Relaxed surfaces of ScSiCN (P63mc)

Miller indices refer to the conventional cell with roughly a = 3.2 Å, c = 10.2 Å. A slab's termination, or an adsorbate's site, needn't be the most stable one. Unless it was free, the lattice is the bulk crystal's, which may come from another functional.

A (10-10) slab (8 C, 8 N, 8 Sc and 8 Si atoms), relaxed in r2SCAN:
32
Lattice="3.1722 0 0 0 10.2484 0 0 0 25.889" pbc="T T F"
N 0 9.243 7.404
Si 0 7.682 7.863
Sc 1.586 0.061 8.303
C 1.586 6.794 8.414
Sc 0 5.072 9.294
C 0 1.547 9.392
Si 1.586 2.273 10.141
N 1.586 4.038 10.073
N 1.586 9.168 10.149
Si 1.586 7.472 10.271
C 0 6.73 11.096
Sc 0 10.176 11.068
Sc 1.586 4.951 12.047
C 1.586 1.639 12.069
Si 0 2.288 12.934
N 0 9.132 12.937
N 0 4.007 12.952
Si 0 7.413 12.955
C 1.586 6.763 13.82
Sc 1.586 10.075 13.842
C 0 1.606 14.793
Sc 0 5.052 14.821
Si 1.586 2.348 15.618
N 1.586 4.043 15.74
Si 1.586 7.397 15.748
N 1.586 9.163 15.816
C 0 6.671 16.497
Sc 0 10.196 16.595
C 1.586 1.67 17.475
Sc 1.586 5.186 17.586
Si 0 2.557 18.026
N 0 4.119 18.485

A (10-10) slab (8 C, 8 N, 8 Sc and 8 Si atoms), relaxed in r2SCAN:
32
Lattice="3.1722 0 0 0 10.2484 0 0 0 24.9732" pbc="T T F"
Sc 0 5.208 7.62
C 0 1.751 7.954
N 1.586 8.972 8.149
N 1.586 4.197 8.316
Si 1.586 2.446 8.463
Si 1.586 7.353 8.458
Sc 0 9.976 8.889
C 0 6.665 9.356
C 1.586 1.759 10.295
Sc 1.586 5.013 10.339
N 0 9.169 10.951
Si 0 7.469 11.13
Si 0 2.367 11.157
N 0 4.083 11.241
Sc 1.586 10.155 11.836
C 1.586 6.79 12.016
C 0 1.666 12.957
Sc 0 5.031 13.137
N 1.586 9.207 13.732
Si 1.586 2.345 13.843
Si 1.586 7.492 13.816
N 1.586 4.045 14.022
Sc 0 10.137 14.635
C 0 6.883 14.678
C 1.586 1.541 15.618
Sc 1.586 4.852 16.084
Si 0 2.229 16.515
Si 0 7.571 16.51
N 0 9.321 16.658
N 0 3.848 16.824
C 1.586 6.876 17.019
Sc 1.586 0.084 17.353

A (21-30) slab (20 C, 20 N, 20 Sc and 20 Si atoms), relaxed in r2SCAN:
80
Lattice="8.393 0 0 0 10.2484 0 0 0 25.2836" pbc="T T F"
N 0.153 9.198 7.377
Si 0.265 7.615 7.849
Sc 1.788 0.194 7.864
C 1.759 6.621 7.967
Sc 3.496 5.156 8.15
C 3.503 1.571 8.337
N 5.266 4.058 8.323
N 5.48 9.147 8.358
Si 4.976 2.471 8.737
Sc 7.279 10.16 8.722
C 7.285 6.817 8.924
Si 5.623 7.601 8.856
Sc 0.578 5.082 9.16
C 0.62 1.519 9.288
N 2.354 4.07 9.432
N 2.413 9.181 9.41
Si 2.423 7.465 9.493
Si 2.33 2.315 9.565
Sc 4.249 10.118 9.702
C 4.247 6.753 9.83
Sc 5.997 4.928 10.065
C 5.969 1.682 10.167
Si 7.805 2.294 10.507
N 7.803 4.02 10.505
N 7.793 9.193 10.537
Si 7.853 7.477 10.658
C 1.249 6.791 10.929
Sc 1.236 10.134 10.89
C 2.969 1.689 11.307
Sc 2.982 5.002 11.272
Si 4.749 2.331 11.607
N 4.806 4.055 11.576
Si 4.83 7.445 11.645
N 4.802 9.153 11.564
Sc 6.591 10.151 11.949
C 6.619 6.78 11.975
C 8.361 1.638 12.312
Sc 8.362 4.997 12.311
Si 1.768 2.317 12.64
N 1.774 4.039 12.629
Si 1.829 7.441 12.643
N 1.823 9.164 12.654
C 3.629 6.762 12.972
Sc 3.628 10.121 12.972
C 5.371 1.656 13.309
Sc 5.399 5.027 13.335
Si 7.16 2.321 13.639
N 7.188 4.029 13.72
Si 7.241 7.456 13.677
N 7.184 9.18 13.708
C 0.628 6.813 13.976
Sc 0.615 10.126 14.011
C 2.348 1.667 14.355
Sc 2.361 5.009 14.393
Si 4.137 2.353 14.626
N 4.196 4.069 14.746
Si 4.185 7.418 14.776
N 4.187 9.144 14.779
C 6.021 6.806 15.116
Sc 5.993 10.053 15.218
C 7.743 1.628 15.453
Sc 7.741 4.994 15.582
Si 1.267 7.439 15.719
Si 1.174 2.341 15.79
N 1.184 4.057 15.874
N 1.243 9.194 15.852
C 2.977 6.643 15.995
Sc 3.019 10.206 16.123
C 4.705 1.692 16.359
Si 6.367 2.477 16.427
Si 7.014 7.595 16.547
Sc 4.711 5.036 16.562
N 6.51 4.023 16.925
C 0.094 6.695 16.947
N 6.724 9.182 16.961
Sc 0.101 0.032 17.134
C 1.838 1.497 17.316
Si 3.332 2.491 17.434
Sc 1.809 5.318 17.419
N 3.444 4.074 17.906

A (11-20) slab (14 C, 14 N, 14 Sc and 14 Si atoms), relaxed in r2SCAN:
56
Lattice="5.4945 0 0 0 10.2484 0 0 0 24.4167" pbc="T T F"
N 5.316 4.028 7.282
N 0.178 9.152 7.282
Sc 1.915 0.063 7.452
Sc 3.579 5.187 7.452
C 3.617 1.517 7.644
C 1.878 6.641 7.644
Si 5.122 2.454 7.754
Si 0.372 7.578 7.754
N 2.748 4.069 8.93
Sc 0.863 4.946 8.856
N 2.746 9.193 8.93
Sc 4.632 10.07 8.856
C 0.875 1.669 9.001
Si 2.724 2.335 9.038
C 4.62 6.793 9.001
Si 2.77 7.459 9.038
N 5.483 4.046 10.598
Sc 3.637 5.018 10.61
N 0.011 9.171 10.598
Sc 1.858 10.142 10.61
C 3.602 1.697 10.653
Si 5.424 2.332 10.651
C 1.893 6.822 10.653
Si 0.07 7.456 10.651
C 0.886 1.65 12.208
Si 2.715 2.347 12.208
N 2.726 4.071 12.208
Sc 0.894 5.03 12.208
C 4.609 6.775 12.208
Si 2.78 7.471 12.208
N 2.768 9.195 12.208
Sc 4.601 10.155 12.208
C 3.602 1.697 13.763
Si 5.424 2.332 13.765
N 5.483 4.046 13.819
Sc 3.637 5.018 13.807
C 1.893 6.822 13.763
Si 0.07 7.456 13.765
N 0.011 9.171 13.819
Sc 1.858 10.142 13.807
C 0.875 1.669 15.416
Si 2.724 2.335 15.378
C 4.62 6.793 15.416
Si 2.77 7.459 15.378
N 2.748 4.069 15.486
N 2.746 9.193 15.486
Sc 0.863 4.946 15.56
Sc 4.632 10.07 15.56
Si 5.122 2.454 16.663
Si 0.372 7.578 16.663
C 3.617 1.517 16.773
C 1.878 6.641 16.773
Sc 1.915 0.063 16.965
Sc 3.579 5.187 16.965
N 5.316 4.028 17.135
N 0.178 9.152 17.135

A (20-21) slab (16 C, 16 N, 16 Sc and 16 Si atoms), relaxed in r2SCAN with the first 28 atoms held:
64
Lattice="3.1722 0 0 1.5861 20.6802 0 0 0 26.7001" pbc="T T F"
N 1.586 13.814 11.081
C 1.586 1.041 11.217
Sc 3.172 9.583 11.438
Si 1.586 17.193 11.534
Sc 1.586 4.383 11.665
N 1.586 18.893 11.762
Si 3.172 1.592 12.215
N 3.172 3.291 12.443
C 3.172 16.399 12.352
C 1.586 11.198 12.579
Sc 3.172 19.741 12.8
Si 3.172 6.67 12.896
Sc 1.586 14.54 13.027
N 3.172 8.37 13.124
Si 3.172 11.749 13.577
C 1.586 5.876 13.713
N 3.172 13.449 13.804
C 3.172 0.676 13.94
Sc 1.586 9.218 14.161
Si 3.172 16.828 14.257
Sc 3.172 4.018 14.388
N 3.172 18.528 14.485
Si 1.586 1.227 14.938
C 1.586 16.034 15.075
N 1.586 2.926 15.166
C 3.172 10.833 15.302
Sc 1.586 19.376 15.523
Si 1.586 6.305 15.619
N 3.172 9.3 7.632
Si 3.172 7.693 7.874
C 1.586 6.735 8.297
Sc 1.586 10.218 8.688
N 3.172 19.098 8.909
C 3.172 1.44 8.957
Sc 3.172 4.96 8.962
Si 3.172 17.506 9.178
Si 1.586 2.087 9.522
N 1.586 3.848 9.597
C 1.586 16.612 9.654
Sc 1.586 20.065 9.826
C 3.172 11.525 9.961
Si 1.586 7.119 10.237
N 1.586 8.808 10.337
Sc 3.172 14.792 10.309
Si 1.586 12.07 10.846
C 3.172 6.282 10.962
Sc 3.172 14.241 15.793
N 1.586 8.048 15.947
Si 1.586 11.455 16.233
C 3.172 5.489 16.27
C 1.586 0.256 16.617
N 1.586 13.116 16.585
Sc 3.172 8.913 16.894
Sc 1.586 3.777 17.141
Si 1.586 16.449 17.06
N 1.586 18.221 17.377
Si 3.172 0.955 17.574
C 3.172 15.632 17.698
N 3.172 2.597 17.845
C 1.586 10.527 17.976
Sc 3.172 19.239 18.161
Si 3.172 11.336 18.641
Sc 1.586 14.002 18.561
N 3.172 12.82 19.309
